Relaxed crystal structures

LaThZn2 (P4/mmm), relaxed in r2SCAN:
{"group": "P4/mmm", "cell": {"a": 3.698, "c": 7.43}, "sites": [["La", "1a", 0, 0, 0], ["Th", "1b", 0, 0, 0.5], ["Zn", "2h", 0.5, 0.5, 0.2616]]}

LaZrZn2 (P4/mmm), relaxed in r2SCAN:
{"group": "P4/mmm", "cell": {"a": 3.486, "c": 7.216}, "sites": [["La", "1a", 0, 0, 0], ["Zr", "1b", 0, 0, 0.5], ["Zn", "2h", 0.5, 0.5, 0.2979]]}

LaScZn2 (P4/mmm), relaxed in r2SCAN:
{"group": "P4/mmm", "cell": {"a": 3.492, "c": 7.265}, "sites": [["La", "1a", 0, 0, 0], ["Sc", "1b", 0, 0, 0.5], ["Zn", "2h", 0.5, 0.5, 0.3002]]}

LaPuZn2 (P4/mmm), relaxed in r2SCAN:
{"group": "P4/mmm", "cell": {"a": 3.694, "c": 7.195}, "sites": [["La", "1a", 0, 0, 0], ["Pu", "1b", 0, 0, 0.5], ["Zn", "2h", 0.5, 0.5, 0.2711]]}

LaMgZn2 (P4/mmm), relaxed in r2SCAN:
{"group": "P4/mmm", "cell": {"a": 3.421, "c": 7.368}, "sites": [["La", "1a", 0, 0, 0], ["Mg", "1b", 0, 0, 0.5], ["Zn", "2h", 0.5, 0.5, 0.295]]}

LaSc5Zn6 (P4/mmm), relaxed in r2SCAN:
{"group": "P4/mmm", "cell": {"a": 3.369, "c": 20.735}, "sites": [["La", "1a", 0, 0, 0], ["Sc", "2g", 0, 0, 0.1827], ["Sc", "2g", 0, 0, 0.341], ["Sc", "1b", 0, 0, 0.5], ["Zn", "2h", 0.5, 0.5, 0.1074], ["Zn", "2h", 0.5, 0.5, 0.2612], ["Zn", "2h", 0.5, 0.5, 0.4209]]}

LaScZn2 (P4/mmm), no spin, relaxed in r2SCAN:
{"group": "P4/mmm", "cell": {"a": 3.488, "c": 7.273}, "sites": [["La", "1a", 0, 0, 0], ["Sc", "1b", 0, 0, 0.5], ["Zn", "2h", 0.5, 0.5, 0.3002]]}
